Relaxed structures: Fm-3m TaN(100) on P63/mmc C(0001)

5 cells of TaN(100) on 9 of C(0001), with [001] along [1-100]; the film is strained by +0.7% and −3.1% in the plane and +0.8% along its normal. The learned potential PET-MAD placed the film on the substrate, for up to three pairs of terminations. DFT then relaxed up to 6 Å on each side of the interface, with the rest of the substrate held and the rest of the film rigid, and the same atoms of each slab alone.

The interface (72 C, 30 N and 30 Ta atoms), relaxed in r2SCAN+rVV10:
132
Lattice="0 4.2539 0 -11.052 -2.1269 0 0 0 38.4" pbc="T T F"
C -8.615 -0.713 6.682
C -6.159 -0.713 6.682
C -9.843 -0.005 6.682
C -7.387 -0.005 6.682
C -4.931 -0.005 6.682
C -2.475 -0.005 6.682
C -9.843 1.413 6.682
C -7.387 1.413 6.682
C -4.931 1.413 6.682
C -2.475 1.413 6.682
C -0.019 1.413 6.682
C -8.615 2.122 6.682
C -6.159 2.122 6.682
C -3.703 2.122 6.682
C -1.247 2.122 6.682
C -3.703 3.541 6.682
C -1.247 3.541 6.682
C -0.019 4.249 6.682
C -9.83 -1.42 10.186
C -9.83 -0.002 10.185
C -7.374 -0.002 10.185
C -4.918 -0.002 10.185
C -2.462 -0.002 10.185
C -8.602 0.707 10.186
C -6.146 0.707 10.186
C -3.69 0.707 10.186
C -1.234 0.707 10.186
C -8.602 2.125 10.185
C -6.146 2.125 10.185
C -3.69 2.125 10.185
C -1.234 2.125 10.185
C -7.374 2.834 10.186
C -4.918 2.834 10.186
C -2.462 2.834 10.186
C -0.006 2.834 10.186
C -0.006 4.252 10.185
C -8.603 -0.592 13.546
C -3.695 -0.592 13.54
C -9.832 0.117 13.538
C -4.921 0.12 13.548
C -2.467 0.118 13.533
C -0.01 0.118 13.532
C -9.833 1.535 13.539
C -4.923 1.536 13.549
C -2.468 1.535 13.533
C -0.009 1.535 13.532
C -8.604 2.245 13.548
C -3.695 2.246 13.54
C -1.239 2.244 13.529
C -1.238 3.661 13.531
C -6.148 -0.591 13.555
C -7.375 0.119 13.553
C -7.376 1.535 13.554
C -6.149 2.247 13.554
C -11.037 1.976 16.85
C -2.441 2.688 16.85
C -9.807 -1.568 16.866
C -4.894 -0.153 16.91
C -9.81 -0.149 16.859
C -2.441 -0.149 16.851
C -11.034 0.558 16.852
C -8.58 0.557 16.907
C -3.665 0.557 16.866
C -1.21 0.56 16.852
C -8.585 1.976 16.905
C -3.667 1.975 16.863
C -1.215 1.977 16.857
C -4.89 2.682 16.913
C -7.355 -0.153 16.958
C -6.119 0.556 16.959
C -6.123 1.975 16.959
C -7.352 2.683 16.951
N -10.196 -0.69 19.849
N -3.444 1.451 19.875
N -1.299 3.571 19.864
N -5.768 -0.675 20.076
N -7.879 1.437 20.09
Ta -8.087 -0.687 20.3
Ta -10.233 1.437 20.316
Ta -1.29 1.445 20.257
Ta -5.566 1.451 20.297
Ta -3.415 3.578 20.322
Ta -10.084 -0.681 22.219
Ta -3.607 1.435 22.222
Ta -1.311 3.566 22.205
Ta -5.632 -0.688 22.283
Ta -8.087 1.438 22.291
N -5.844 1.439 22.438
N -1.306 1.439 22.402
N -7.835 -0.689 22.452
N -10.228 1.446 22.522
N -3.461 3.561 22.509
N -10.098 -0.69 24.428
N -3.485 1.437 24.436
N -1.266 3.565 24.414
N -5.655 -0.69 24.47
N -7.901 1.437 24.468
Ta -7.847 -0.69 24.795
Ta -10.093 1.436 24.802
Ta -5.657 1.436 24.81
Ta -1.224 1.436 24.801
Ta -3.412 3.563 24.809
Ta -10.431 -0.689 26.755
Ta -6.01 -0.689 26.755
Ta -8.221 1.438 26.755
Ta -3.8 1.438 26.755
Ta -1.589 3.565 26.755
N -8.233 -0.688 26.993
N -3.812 -0.688 26.993
N -10.443 1.439 26.993
N -6.022 1.439 26.993
N -1.602 1.439 26.993
N -10.371 -0.685 28.988
N -5.951 -0.686 28.988
N -8.161 1.442 28.988
N -3.74 1.442 28.988
N -1.53 3.568 28.988
Ta -8.161 -0.686 29.25
Ta -3.74 -0.686 29.25
Ta -10.371 1.441 29.25
Ta -5.951 1.441 29.25
Ta -1.53 1.441 29.25
Ta -10.433 -0.693 31.179
Ta -6.012 -0.693 31.179
Ta -8.223 1.434 31.179
Ta -3.802 1.434 31.179
Ta -1.591 3.561 31.179
N -8.223 -0.692 31.553
N -3.803 -0.692 31.553
N -10.434 1.435 31.553
N -6.013 1.435 31.553
N -1.592 1.435 31.553

The strained slab of Fm-3m TaN(100) alone (30 N and 30 Ta atoms), relaxed in r2SCAN+rVV10:
60
Lattice="0 4.2539 0 -11.052 -2.1269 0 0 0 25.6" pbc="T T F"
N -1.302 3.578 6.753
N -10.188 -0.674 6.911
N -3.464 1.449 6.906
N -5.763 -0.675 7.179
N -7.906 1.45 7.199
Ta -1.298 1.45 7.331
Ta -8.106 -0.677 7.431
Ta -10.3 1.452 7.371
Ta -5.538 1.452 7.431
Ta -3.352 3.575 7.367
Ta -1.331 3.575 9.235
Ta -10.051 -0.677 9.339
Ta -3.631 1.448 9.336
Ta -5.633 -0.678 9.396
Ta -8.096 1.446 9.397
N -1.307 1.448 9.476
N -7.81 -0.682 9.57
N -10.248 1.449 9.553
N -5.875 1.45 9.561
N -3.47 3.576 9.567
N -1.297 3.578 11.402
N -10.063 -0.676 11.548
N -5.583 -0.678 11.595
N -8.031 1.447 11.599
N -3.555 1.448 11.552
Ta -7.787 -0.68 11.833
Ta -5.816 1.449 11.838
Ta -1.258 1.449 11.841
Ta -10.252 1.451 11.842
Ta -3.365 3.575 11.859
Ta -10.262 -0.688 13.813
Ta -5.842 -0.688 13.813
Ta -8.052 1.439 13.813
Ta -3.631 1.439 13.813
Ta -1.421 3.566 13.813
N -8.064 -0.687 14.051
N -3.644 -0.687 14.051
N -10.275 1.44 14.051
N -5.854 1.44 14.051
N -1.433 1.44 14.051
N -10.203 -0.685 16.046
N -5.782 -0.685 16.046
N -7.992 1.442 16.046
N -3.572 1.442 16.046
N -1.361 3.569 16.046
Ta -7.992 -0.686 16.308
Ta -3.572 -0.686 16.308
Ta -10.203 1.441 16.308
Ta -5.782 1.441 16.308
Ta -1.361 1.441 16.308
Ta -10.264 -0.692 18.237
Ta -5.844 -0.693 18.237
Ta -8.054 1.434 18.237
Ta -3.633 1.435 18.237
Ta -1.423 3.562 18.237
N -8.055 -0.692 18.611
N -3.634 -0.692 18.611
N -10.265 1.436 18.611
N -5.845 1.435 18.611
N -1.424 1.435 18.611
